Relaxed point defects in AgAu2O15Sc6Ga3 (Cmc21)

Each is one defect in a periodic cell, named by the atoms that it adds and removes. Nearby atoms may have rearranged, and its site needn't be the most stable one. Unless it was free, the lattice is the bulk crystal's, which may come from another functional.

One Au vacancy (Ag6Au11Ga18O90Sc36, charge -1), loosely relaxed in r2SCAN:
161
Lattice="-9.7895 0 0 -4.8947 -8.4784 0 0 0 23.925" pbc="T T T"
Ag -4.947 -8.442 0.007
Au -6.535 -5.678 0.002
Ag -9.697 -5.528 0.006
Au -11.42 -2.846 0.008
Ag -4.919 -2.676 0.002
Au -6.531 -0.028 0.007
Au -3.264 -0.026 0.008
O -6.486 -5.679 2.031
O -11.36 -2.852 2.039
O -8.217 -2.855 2.034
O -6.474 -0.035 2.034
O -3.32 -0.031 2.042
O -4.897 -8.423 2.091
O -3.324 -5.684 2.119
O -9.785 -5.578 2.092
O -4.898 -2.755 2.085
Sc -11.455 -6.56 2.906
Sc -6.513 -3.759 2.937
Sc -3.277 -3.812 2.909
Sc -8.17 -0.932 2.944
Sc -8.173 -6.588 2.962
Sc -1.624 -0.932 2.965
Sc -4.847 -6.58 3.168
Sc -9.791 -3.784 3.228
Sc -4.893 -0.958 3.232
O -9.792 -7.453 4.047
O -12.953 -7.607 4.059
O -6.625 -7.579 4.05
O -11.496 -4.736 4.062
O -8.063 -4.745 4.057
O -4.923 -4.606 4.056
O -6.626 -1.931 4.054
O -3.171 -1.925 4.052
O -9.786 -1.802 4.057
O -4.887 -6.597 5.764
O -9.784 -3.772 5.777
O -4.899 -0.951 5.761
Ga -13.048 -7.538 5.987
Ga -9.791 -7.54 5.973
Ga -6.525 -7.532 5.973
Ga -11.422 -4.708 5.991
Ga -8.153 -4.708 5.993
Ga -4.897 -4.713 5.982
Ga -9.788 -1.889 5.992
Ga -6.532 -1.884 5.991
Ga -3.259 -1.885 5.979
O -11.417 -6.591 6.146
O -8.162 -6.59 6.142
O -3.269 -3.768 6.145
O -1.624 -0.941 6.145
O -6.524 -3.764 6.163
O -8.163 -0.944 6.159
O -9.787 -7.651 7.929
O -13.125 -7.483 7.937
O -6.448 -7.48 7.928
O -4.892 -4.824 7.936
O -11.344 -4.654 7.938
O -8.233 -4.658 7.943
O -9.789 -1.999 7.942
O -6.448 -1.827 7.941
O -3.337 -1.83 7.932
Sc -11.402 -6.589 8.818
Sc -8.168 -6.589 8.815
Sc -6.508 -3.762 8.818
Sc -3.274 -3.761 8.82
Sc -8.168 -0.935 8.822
Sc -1.614 -0.934 8.814
Sc -4.89 -6.61 9.097
Sc -9.786 -3.784 9.105
Sc -4.889 -0.957 9.096
O -11.476 -8.447 9.932
O -8.093 -8.446 9.928
O -9.789 -5.725 9.878
O -12.99 -5.621 9.932
O -6.582 -5.623 9.93
O -4.894 -2.895 9.877
O -8.094 -2.794 9.934
O -1.69 -2.794 9.932
O -9.791 -0.068 9.877
Au -8.146 -8.452 11.958
Au -11.425 -8.449 11.961
Ag -9.799 -5.763 11.962
Au -6.522 -5.623 11.96
Au -3.25 -5.631 11.962
Ag -4.904 -2.937 11.961
Au -8.148 -2.803 11.962
Au -1.63 -2.797 11.962
Ag -9.797 -0.109 11.962
O -11.37 -8.451 13.993
O -8.212 -8.451 13.989
O -9.793 -5.717 14.048
O -6.473 -5.621 13.991
O -3.315 -5.626 13.995
O -4.901 -2.895 14.047
O -11.365 -2.801 13.993
O -8.212 -2.798 13.994
O -9.789 -0.067 14.049
Sc -13.066 -7.546 14.92
Sc -6.516 -7.545 14.911
Sc -11.411 -4.721 14.924
Sc -8.174 -4.719 14.913
Sc -6.519 -1.894 14.918
Sc -3.278 -1.896 14.908
Sc -9.793 -7.522 15.19
Sc -4.898 -4.697 15.194
Sc -9.79 -1.871 15.196
O -4.898 -6.672 15.994
O -11.508 -6.56 15.998
O -8.07 -6.553 15.992
O -9.786 -3.847 16.002
O -6.619 -3.732 16.004
O -3.177 -3.727 15.996
O -4.897 -1.022 15.989
O -8.068 -0.905 16.003
O -1.721 -0.906 15.988
O -9.787 -7.531 17.698
O -4.891 -4.704 17.708
O -9.791 -1.876 17.708
Ga -8.153 -6.596 17.945
Ga -4.896 -6.593 17.949
Ga -4.893 -0.938 17.942
Ga -1.639 -0.941 17.942
O -13.057 -7.533 18.043
O -6.525 -7.54 18.035
Ga -11.425 -6.595 17.959
O -11.42 -4.715 18.04
Ga -9.794 -3.766 17.961
Ga -6.53 -3.769 17.959
Ga -3.256 -3.766 17.953
O -3.268 -1.881 18.038
Ga -8.154 -0.937 17.964
O -8.163 -4.715 18.065
O -6.518 -1.883 18.059
O -11.335 -6.653 19.889
O -8.22 -6.65 19.884
O -4.915 -6.502 19.881
O -6.454 -3.817 19.89
O -3.324 -3.791 19.884
O -9.795 -3.668 19.89
O -8.22 -0.984 19.892
O -1.571 -0.986 19.881
O -4.887 -0.84 19.885
Sc -6.51 -7.541 20.811
Sc -8.172 -4.713 20.788
Sc -6.513 -1.892 20.795
Sc -3.276 -1.891 20.813
Sc -13.064 -7.483 20.885
Sc -11.457 -4.745 20.886
Sc -9.789 -7.52 21.047
Sc -9.786 -1.869 21.023
Sc -4.85 -4.72 21.08
O -4.904 -8.423 21.848
O -13.003 -5.677 21.844
O -9.772 -5.595 21.847
O -4.891 -2.761 21.846
O -6.581 -5.683 21.898
O -8.106 -2.852 21.889
O -1.679 -2.836 21.906
O -6.565 -0.036 21.906
O -3.211 -0.024 21.9
Au -8.165 -2.846 23.922

One interstitial Ag atom (Ag7Au12Ga18O90Sc36, charge +1), loosely relaxed in r2SCAN:
163
Lattice="-9.7895 0 0 -4.8947 -8.4784 0 0 0 23.925" pbc="T T T"
Ag -14.548 -8.366 0
Au -8.086 -8.263 0.013
Au -6.585 -5.931 0.025
Ag -9.753 -5.611 0.033
Au -3.261 -5.614 0.013
Au -11.251 -2.941 0.014
Au -8.454 -2.698 0.037
Au -6.532 -0.077 0.009
Ag -3.973 -2.249 0.178
O -8.189 -8.39 2.043
O -6.54 -5.751 2.049
O -3.312 -5.592 2.039
O -11.387 -2.9 2.045
O -6.52 -0.071 2.037
O -14.6 -8.438 2.087
O -9.709 -5.613 2.117
O -8.257 -2.762 2.06
O -4.829 -2.795 2.115
Sc -11.397 -6.58 2.862
Sc -6.511 -3.755 2.865
Sc -1.596 -0.923 2.875
Sc -4.878 -6.604 3.141
Sc -8.164 -6.577 3.238
Sc -9.782 -3.779 3.192
Sc -3.275 -3.76 3.217
Sc -4.894 -0.951 3.16
Sc -8.164 -0.919 3.202
O -12.948 -7.455 4.049
O -4.999 -4.679 4.042
O -6.524 -1.982 4.043
O -3.15 -1.799 4.039
O -6.502 -7.637 4.055
O -9.892 -7.505 4.052
O -11.421 -4.815 4.053
O -8.038 -4.624 4.056
O -9.886 -1.83 4.06
O -8.159 -6.586 5.768
O -9.784 -3.77 5.837
O -3.268 -3.757 5.771
O -8.155 -0.931 5.796
O -4.889 -0.947 5.845
O -4.887 -6.593 5.869
Ga -13.042 -7.527 5.999
Ga -9.785 -7.539 5.999
Ga -6.521 -7.528 5.999
Ga -11.422 -4.703 5.998
Ga -8.147 -4.702 6.005
Ga -4.891 -4.711 5.996
Ga -9.783 -1.882 6.001
Ga -6.525 -1.877 5.995
Ga -3.253 -1.876 5.997
O -6.514 -3.758 6.249
O -11.41 -6.586 6.252
O -1.622 -0.933 6.255
O -13.119 -7.589 7.932
O -9.677 -7.588 7.925
O -6.545 -7.415 7.927
O -8.228 -4.764 7.929
O -4.784 -4.757 7.927
O -11.435 -4.586 7.924
O -9.681 -1.939 7.927
O -3.333 -1.939 7.927
O -6.538 -1.764 7.928
Sc -11.397 -6.58 8.734
Sc -6.5 -3.753 8.736
Sc -1.608 -0.929 8.734
Sc -4.884 -6.603 9.018
Sc -9.78 -3.776 9.027
Sc -4.884 -0.952 9.022
Sc -8.159 -6.583 9.06
Sc -3.265 -3.755 9.057
Sc -8.158 -0.929 9.054
O -11.401 -8.402 9.934
O -12.986 -5.689 9.936
O -9.851 -5.679 9.882
O -6.507 -5.576 9.936
O -8.091 -2.862 9.936
O -4.955 -2.852 9.882
O -1.614 -2.75 9.938
O -3.197 -0.038 9.938
O -0.061 -0.026 9.878
Au -11.376 -8.418 11.964
Au -13.039 -5.659 11.966
Ag -9.845 -5.721 11.97
Au -6.479 -5.594 11.965
Ag -4.942 -2.897 11.967
Au -11.374 -2.77 11.967
Au -8.142 -2.83 11.966
Ag -0.052 -0.075 11.966
Au -3.245 -0.006 11.968
O -11.349 -8.439 13.997
O -8.199 -8.446 14
O -6.455 -5.611 13.998
O -3.303 -5.62 13.998
O -11.35 -2.789 14
O -8.199 -2.793 13.997
O -9.773 -5.715 14.059
O -4.877 -2.888 14.053
O -9.771 -0.062 14.055
Sc -13.048 -7.539 14.907
Sc -6.501 -7.538 14.896
Sc -11.396 -4.714 14.908
Sc -8.156 -4.713 14.91
Sc -6.5 -1.887 14.894
Sc -3.261 -1.889 14.908
Sc -9.775 -7.516 15.189
Sc -4.88 -4.688 15.182
Sc -9.774 -1.864 15.184
O -4.884 -6.67 16.008
O -8.041 -6.551 16.013
O -11.498 -6.548 16.01
O -9.774 -3.845 16.009
O -6.602 -3.714 16.014
O -3.155 -3.725 16.009
O -4.887 -1.023 16.008
O -8.04 -0.902 16.011
O -1.707 -0.889 16.009
O -9.771 -7.523 17.723
O -4.878 -4.692 17.74
O -9.77 -1.87 17.729
Ga -8.136 -6.586 17.949
Ga -4.874 -6.585 17.936
Ga -9.773 -3.76 17.945
Ga -3.237 -3.762 17.947
Ga -8.133 -0.934 17.942
Ga -4.872 -0.931 17.939
Ga -1.621 -0.936 17.94
Ga -11.41 -6.59 17.951
Ga -6.517 -3.763 17.951
O -13.038 -7.532 18.087
O -6.501 -7.53 18.129
O -11.398 -4.709 18.098
O -8.142 -4.703 18.095
O -6.497 -1.881 18.142
O -3.25 -1.881 18.084
O -11.329 -6.643 19.907
O -8.223 -6.626 19.9
O -4.857 -6.472 19.891
O -6.45 -3.82 19.924
O -3.302 -3.802 19.904
O -9.767 -3.662 19.897
O -8.209 -0.976 19.895
O -1.551 -0.997 19.895
O -4.855 -0.819 19.899
Sc -6.489 -1.861 20.738
Sc -13.043 -7.533 20.814
Sc -6.49 -7.534 20.751
Sc -11.383 -4.715 20.796
Sc -8.17 -4.714 20.803
Sc -3.249 -1.878 20.805
Sc -4.857 -4.696 21.019
Sc -9.776 -1.85 21.033
Sc -9.773 -7.51 21.063
O -4.876 -8.398 21.841
O -4.85 -2.738 21.844
O -8.063 -8.462 21.912
O -12.98 -5.665 21.91
O -6.558 -5.722 21.914
O -9.771 -5.582 21.87
O -11.425 -2.861 21.914
O -8.136 -2.824 21.924
O -6.553 -0.044 21.905
Ag -6.049 -3.456 23.58

One interstitial Sc atom (Ag6Au12Ga18O90Sc37, charge +3), loosely relaxed in r2SCAN:
163
Lattice="-9.7895 0 0 -4.8947 -8.4784 0 0 0 23.925" pbc="T T T"
Au -6.615 -0.062 0.022
Au -3.178 -0.061 0.024
Sc -9.786 -1.737 1.071
O -6.481 -5.627 1.983
O -3.299 -5.625 1.983
O -4.887 -2.763 2.014
O -11.318 -2.734 1.972
O -8.254 -2.743 1.967
O -9.781 -5.53 2.066
O -9.785 -0.043 2.095
O -6.57 -0.035 2.071
O -3.217 -0.03 2.075
Sc -11.402 -6.562 2.897
Sc -8.163 -6.56 2.908
Sc -6.49 -3.734 2.928
Sc -3.286 -3.734 2.939
Sc -4.89 -0.923 3.093
Sc -4.889 -6.524 3.168
Sc -9.781 -3.866 3.375
Sc -8.064 -0.844 3.41
Sc -1.713 -0.844 3.409
O -9.789 -7.451 4.001
O -12.982 -7.403 4.045
O -6.584 -7.405 4.044
O -11.522 -4.723 4.032
O -8.043 -4.718 4.034
O -4.892 -4.614 4
O -6.495 -1.959 4.04
O -3.288 -1.953 4.04
O -9.784 -1.874 3.984
O -9.786 -3.758 5.745
O -4.892 -6.563 5.804
O -8.154 -0.903 5.763
O -4.891 -0.917 5.82
O -1.629 -0.903 5.766
Ga -13.05 -7.481 6.047
Ga -9.785 -7.517 5.977
Ga -6.523 -7.481 6.049
Ga -11.44 -4.692 6.013
Ga -8.133 -4.694 6.014
Ga -4.891 -4.688 5.996
Ga -6.504 -1.865 6.035
Ga -3.279 -1.866 6.037
O -11.41 -6.568 6.104
O -8.163 -6.569 6.083
O -6.509 -3.745 6.091
O -3.274 -3.744 6.075
Ga -9.786 -1.87 6.051
O -9.779 -7.596 7.924
O -13.107 -7.549 7.935
O -6.467 -7.544 7.936
O -4.885 -4.779 7.933
O -11.359 -4.63 7.928
O -8.213 -4.64 7.929
O -9.783 -1.876 7.916
O -6.545 -1.784 7.926
O -3.234 -1.788 7.927
Sc -11.393 -6.568 8.857
Sc -8.172 -6.568 8.877
Sc -6.51 -3.745 8.876
Sc -3.266 -3.744 8.892
Sc -8.156 -0.908 9.038
Sc -4.887 -0.915 9.046
Sc -1.618 -0.909 9.033
Sc -4.887 -6.579 9.074
Sc -9.783 -3.773 9.072
O -4.893 -2.832 9.849
O -14.68 -8.477 9.948
O -9.788 -5.679 9.871
O -12.998 -5.619 9.919
O -6.564 -5.614 9.919
O -11.424 -8.416 9.954
O -8.14 -8.422 9.958
O -8.118 -2.808 9.951
O -1.658 -2.805 9.954
Au -8.175 -8.453 11.994
Au -11.393 -8.442 11.991
Ag -9.799 -5.752 11.969
Au -6.514 -5.631 11.962
Au -3.268 -5.64 11.963
Ag -4.905 -2.927 11.956
Au -11.403 -2.81 11.989
Au -8.171 -2.821 11.987
Ag -9.794 -0.07 12.025
O -11.361 -8.471 14.011
O -8.221 -8.474 14.013
O -6.468 -5.654 13.99
O -3.325 -5.656 13.99
O -4.899 -2.932 14.047
O -11.358 -2.822 14.007
O -8.224 -2.825 14.006
O -9.794 -5.762 14.053
O -9.793 -0.108 14.087
Sc -13.068 -7.574 14.917
Sc -6.519 -7.574 14.919
Sc -11.414 -4.755 14.891
Sc -8.174 -4.755 14.889
Sc -6.517 -1.925 14.894
Sc -3.282 -1.925 14.895
Sc -9.793 -7.551 15.208
Sc -4.899 -4.73 15.186
Sc -9.793 -1.903 15.21
O -4.897 -6.711 16.01
O -11.528 -6.571 16.013
O -8.056 -6.57 16.012
O -9.792 -3.903 16.007
O -6.634 -3.754 16.006
O -3.16 -3.754 16.006
O -4.898 -1.076 16.01
O -8.048 -0.933 16.013
O -1.745 -0.934 16.014
O -9.79 -7.558 17.691
O -4.896 -4.737 17.706
O -9.79 -1.908 17.703
Ga -11.429 -6.636 17.936
Ga -8.151 -6.636 17.936
Ga -4.896 -6.617 17.942
Ga -9.791 -3.799 17.916
Ga -6.533 -3.802 17.921
Ga -3.26 -3.801 17.92
Ga -8.154 -0.971 17.93
Ga -4.896 -0.962 17.928
Ga -1.638 -0.971 17.931
O -13.063 -7.569 18.118
O -6.517 -7.569 18.116
O -8.166 -4.752 18.15
O -6.521 -1.915 18.148
O -3.27 -1.914 18.148
O -11.416 -4.753 18.151
O -11.339 -6.72 19.896
O -8.244 -6.72 19.896
O -4.898 -6.526 19.91
O -6.435 -3.866 19.872
O -3.362 -3.866 19.87
O -9.792 -3.674 19.873
O -8.251 -1.028 19.891
O -1.544 -1.026 19.892
O -4.899 -0.827 19.889
Sc -11.411 -4.771 20.674
Sc -8.18 -4.772 20.676
Sc -6.504 -1.921 20.691
Sc -3.296 -1.92 20.691
Sc -13.066 -7.588 20.757
Sc -6.523 -7.587 20.761
Sc -4.9 -4.724 21.019
Sc -9.795 -1.908 21.003
Sc -9.795 -7.557 21.088
O -9.792 -5.599 21.823
O -8.068 -2.921 21.833
O -1.734 -2.922 21.828
O -4.897 -2.778 21.81
O -12.978 -5.704 21.878
O -6.609 -5.706 21.88
O -6.602 -0.082 21.927
O -3.197 -0.08 21.928
O -9.789 -0.002 21.871
Ag -4.897 -7.769 23.847
Au -7.884 -3.013 23.807
Au -1.911 -2.99 23.807
Au -12.959 -5.615 23.881
Au -6.613 -5.615 23.883
Ag -9.773 -5.549 23.893
Ag -4.892 -2.684 23.862

One interstitial Sc atom (Ag6Au12Ga18O90Sc37, charge +2, atomic moments summing to 0.7 μB), loosely relaxed in r2SCAN:
163
Lattice="-9.7895 0 0 -4.8947 -8.4784 0 0 0 23.925" pbc="T T T"
Au -6.654 -0.062 0.029
Au -3.141 -0.056 0.029
Sc -9.779 -1.619 1.082
O -6.495 -5.616 1.988
O -3.283 -5.609 1.986
O -4.886 -2.752 2.022
O -11.307 -2.704 1.989
O -8.259 -2.717 1.988
O -9.782 -5.53 2.075
O -6.577 -0.032 2.092
O -3.209 -0.026 2.095
O -9.782 -0.081 2.289
Sc -11.404 -6.557 2.902
Sc -8.163 -6.558 2.91
Sc -6.498 -3.722 2.919
Sc -3.276 -3.72 2.93
Sc -4.888 -6.539 3.122
Sc -4.89 -0.918 3.086
Sc -9.78 -3.848 3.359
Sc -8.081 -0.839 3.459
Sc -1.696 -0.838 3.455
O -9.789 -7.442 4.021
O -11.521 -4.71 4.044
O -8.043 -4.708 4.047
O -4.89 -4.617 4.001
O -12.967 -7.377 4.072
O -6.599 -7.379 4.072
O -6.487 -1.966 4.06
O -3.293 -1.96 4.059
O -9.784 -1.906 4.082
O -4.891 -6.561 5.837
O -9.786 -3.776 5.787
O -8.146 -0.891 5.792
O -4.891 -0.909 5.842
O -1.636 -0.891 5.794
Ga -9.786 -7.511 5.982
Ga -11.439 -4.688 6.013
Ga -8.133 -4.689 6.013
Ga -4.89 -4.687 5.976
Ga -6.5 -1.86 6.037
Ga -3.281 -1.859 6.038
Ga -13.049 -7.47 6.058
Ga -6.523 -7.471 6.058
O -8.166 -6.562 6.14
O -6.507 -3.742 6.137
O -3.276 -3.741 6.123
Ga -9.786 -1.878 6.068
O -11.407 -6.56 6.152
O -9.781 -7.604 7.937
O -4.885 -4.787 7.936
O -11.354 -4.625 7.94
O -8.218 -4.632 7.94
O -9.783 -1.873 7.931
O -6.544 -1.775 7.935
O -3.235 -1.779 7.936
O -13.11 -7.549 7.951
O -6.461 -7.546 7.95
Sc -11.393 -6.564 8.843
Sc -6.508 -3.744 8.849
Sc -8.172 -6.565 8.854
Sc -3.268 -3.743 8.863
Sc -8.155 -0.906 9.044
Sc -1.619 -0.906 9.04
Sc -4.887 -6.574 9.083
Sc -9.783 -3.775 9.086
Sc -4.887 -0.914 9.058
O -4.893 -2.837 9.845
O -9.787 -5.684 9.872
O -12.995 -5.613 9.918
O -6.569 -5.61 9.916
O -14.68 -8.477 9.957
O -11.425 -8.411 9.96
O -8.139 -8.415 9.961
O -8.111 -2.806 9.953
O -1.665 -2.804 9.956
Ag -4.905 -2.934 11.949
Au -8.175 -8.453 11.993
Au -11.393 -8.442 11.991
Ag -9.798 -5.759 11.964
Au -6.516 -5.633 11.955
Au -3.264 -5.641 11.957
Au -11.406 -2.814 11.987
Au -8.168 -2.823 11.985
Ag -9.795 -0.075 12.026
O -11.361 -8.476 14.008
O -9.794 -5.767 14.047
O -6.469 -5.66 13.982
O -3.325 -5.662 13.983
O -4.899 -2.936 14.038
O -11.358 -2.827 14.004
O -8.226 -2.829 14.002
O -3.327 0 14.009
O -9.793 -0.115 14.082
Sc -13.067 -7.58 14.909
Sc -6.521 -7.58 14.911
Sc -11.414 -4.761 14.887
Sc -8.174 -4.761 14.885
Sc -6.516 -1.931 14.893
Sc -3.283 -1.931 14.892
Sc -9.793 -7.557 15.208
Sc -4.899 -4.733 15.18
Sc -9.794 -1.911 15.21
O -4.897 -6.717 15.995
O -11.531 -6.578 16.003
O -8.054 -6.577 16.003
O -9.793 -3.911 15.998
O -6.635 -3.763 15.991
O -3.16 -3.762 15.992
O -4.898 -1.077 15.995
O -8.051 -0.937 16
O -1.744 -0.938 16.001
O -9.791 -7.567 17.667
O -4.897 -4.74 17.672
O -9.791 -1.918 17.678
Ga -11.429 -6.644 17.932
Ga -8.153 -6.643 17.933
Ga -4.897 -6.622 17.926
Ga -9.792 -3.809 17.914
Ga -6.531 -3.81 17.917
Ga -3.264 -3.809 17.917
Ga -8.148 -0.989 17.92
Ga -4.898 -0.968 17.925
Ga -1.645 -0.988 17.92
O -13.065 -7.582 18.1
O -6.517 -7.582 18.098
O -11.421 -4.758 18.121
O -8.162 -4.758 18.12
O -6.512 -1.927 18.101
O -3.282 -1.926 18.101
O -11.331 -6.719 19.877
O -8.255 -6.718 19.876
O -4.899 -6.496 19.87
O -6.438 -3.865 19.863
O -3.362 -3.865 19.86
O -9.793 -3.687 19.857
O -8.228 -1.058 19.86
O -1.57 -1.056 19.861
O -4.901 -0.838 19.881
Sc -13.075 -7.599 20.721
Sc -6.517 -7.599 20.726
Sc -11.412 -4.775 20.682
Sc -8.18 -4.775 20.686
Sc -6.507 -1.927 20.716
Sc -3.296 -1.925 20.713
Sc -4.901 -4.729 21.018
Sc -9.796 -1.91 20.996
Sc -9.796 -7.565 21.091
O -4.897 -8.475 21.712
O -9.793 -5.606 21.817
O -8.078 -2.927 21.836
O -1.729 -2.931 21.831
O -4.898 -2.786 21.81
O -12.979 -5.708 21.866
O -6.61 -5.713 21.867
O -6.612 -0.08 21.919
O -3.192 -0.077 21.916
Ag -4.886 -7.712 23.741
Au -7.895 -3.017 23.83
Au -1.879 -2.986 23.824
Au -12.949 -5.603 23.877
Au -6.62 -5.626 23.88
Ag -9.773 -5.547 23.895
Ag -4.886 -2.658 23.866

One interstitial Ga atom (Ag6Au12Ga19O90Sc36, charge +3), loosely relaxed in r2SCAN:
163
Lattice="-9.7895 0 0 -4.8947 -8.4784 0 0 0 23.925" pbc="T T T"
Au -6.582 -0.04 0.015
Au -3.215 -0.046 0.018
Ga -9.804 -1.806 1.086
O -6.475 -5.665 1.981
O -3.313 -5.655 1.976
O -11.281 -2.758 2.004
O -8.305 -2.754 2.001
O -4.89 -2.795 2.006
O -9.784 -5.563 2.069
O -9.779 -0.194 2.063
O -6.559 -0.061 2.065
O -3.227 -0.06 2.069
Sc -11.405 -6.596 2.9
Sc -8.163 -6.594 2.906
Sc -6.495 -3.764 2.916
Sc -3.293 -3.767 2.941
Sc -4.892 -0.949 3.101
Sc -4.892 -6.532 3.179
Sc -9.785 -3.885 3.372
Sc -8.086 -0.899 3.379
Sc -1.7 -0.897 3.379
O -9.792 -7.479 3.998
O -6.565 -7.453 4.024
O -13.004 -7.449 4.023
O -11.529 -4.749 4.024
O -8.041 -4.74 4.025
O -4.901 -4.641 4
O -6.502 -1.993 4.031
O -3.284 -1.985 4.033
O -9.79 -1.906 4.046
O -4.895 -6.582 5.796
O -9.79 -3.797 5.756
O -8.15 -0.925 5.772
O -4.894 -0.939 5.812
O -1.64 -0.925 5.778
Ga -13.055 -7.512 6.043
Ga -9.788 -7.535 5.974
Ga -6.524 -7.511 6.045
Ga -11.443 -4.715 6.011
Ga -8.135 -4.717 6.009
Ga -4.895 -4.706 6.007
Ga -9.789 -1.895 6.048
Ga -6.51 -1.883 6.035
Ga -3.279 -1.884 6.038
O -11.419 -6.593 6.078
O -8.159 -6.593 6.056
O -6.513 -3.763 6.089
O -3.277 -3.764 6.062
O -13.108 -7.566 7.934
O -9.781 -7.612 7.918
O -6.471 -7.561 7.936
O -4.885 -4.797 7.938
O -11.369 -4.657 7.928
O -8.211 -4.669 7.928
O -9.785 -1.901 7.914
O -6.543 -1.808 7.929
O -3.241 -1.817 7.932
Sc -11.397 -6.59 8.864
Sc -8.174 -6.589 8.885
Sc -6.513 -3.766 8.881
Sc -3.268 -3.766 8.905
Sc -8.158 -0.929 9.034
Sc -4.89 -0.938 9.042
Sc -1.62 -0.93 9.028
Sc -4.89 -6.601 9.072
Sc -9.785 -3.797 9.065
O -9.791 -5.699 9.873
O -13.003 -5.643 9.925
O -6.564 -5.635 9.923
O -4.897 -2.852 9.854
O -8.123 -2.829 9.949
O -9.788 -0.021 9.944
O -11.426 -8.439 9.954
O -8.142 -8.446 9.958
O -1.656 -2.826 9.954
Au -8.176 -8.453 11.994
Au -11.392 -8.441 11.991
Ag -9.8 -5.75 11.972
Au -6.514 -5.63 11.965
Au -3.268 -5.642 11.967
Ag -4.906 -2.925 11.961
Au -11.401 -2.811 11.99
Au -8.17 -2.819 11.986
Ag -9.794 -0.072 12.022
O -11.359 -8.447 14.012
O -8.22 -8.45 14.014
O -6.467 -5.629 13.993
O -3.324 -5.631 13.993
O -11.358 -2.798 14.009
O -8.223 -2.8 14.006
O -9.793 -5.737 14.058
O -4.897 -2.908 14.051
O -9.793 -0.083 14.085
Sc -13.066 -7.55 14.91
Sc -6.519 -7.55 14.915
Sc -11.412 -4.729 14.894
Sc -8.173 -4.729 14.892
Sc -6.516 -1.901 14.896
Sc -3.28 -1.901 14.897
Sc -9.791 -7.527 15.208
Sc -4.898 -4.703 15.187
Sc -9.793 -1.878 15.209
O -4.895 -6.689 16.011
O -11.529 -6.547 16.015
O -8.053 -6.545 16.016
O -9.791 -3.875 16.011
O -6.633 -3.729 16.009
O -3.159 -3.729 16.01
O -4.896 -1.05 16.011
O -8.049 -0.905 16.014
O -1.742 -0.907 16.016
O -9.788 -7.532 17.694
O -4.894 -4.708 17.708
O -9.788 -1.88 17.708
Ga -11.423 -6.603 17.935
Ga -8.153 -6.603 17.938
Ga -4.895 -6.592 17.934
Ga -9.789 -3.768 17.924
Ga -6.53 -3.773 17.925
Ga -3.259 -3.773 17.926
Ga -8.152 -0.946 17.93
Ga -4.894 -0.936 17.928
Ga -1.636 -0.945 17.934
O -13.057 -7.543 18.134
O -6.519 -7.543 18.128
O -6.518 -1.887 18.145
O -3.268 -1.886 18.146
O -11.413 -4.719 18.152
O -8.165 -4.719 18.15
O -11.328 -6.675 19.894
O -8.248 -6.677 19.897
O -4.897 -6.482 19.894
O -6.441 -3.828 19.88
O -3.354 -3.828 19.879
O -9.79 -3.636 19.889
O -8.248 -1.006 19.894
O -1.542 -1.003 19.901
O -4.896 -0.801 19.892
Sc -13.061 -7.547 20.726
Sc -6.524 -7.546 20.747
Sc -11.407 -4.735 20.69
Sc -8.178 -4.737 20.697
Sc -6.502 -1.885 20.704
Sc -3.294 -1.884 20.705
Sc -4.901 -4.694 21.016
Sc -9.79 -1.866 21.018
Sc -9.792 -7.525 21.089
O -4.885 -8.407 21.839
O -9.791 -5.567 21.834
O -4.896 -2.748 21.818
O -12.983 -5.674 21.871
O -6.603 -5.681 21.875
O -8.067 -2.879 21.868
O -1.727 -2.885 21.869
O -6.599 -0.043 21.919
O -3.196 -0.045 21.922
Au -7.95 -2.942 23.848
Ag -4.781 -7.984 23.864
Au -6.577 -5.654 23.879
Au -13.013 -5.616 23.871
Ag -9.769 -5.587 23.901
Au -1.845 -2.953 23.85
Ag -4.897 -2.715 23.862
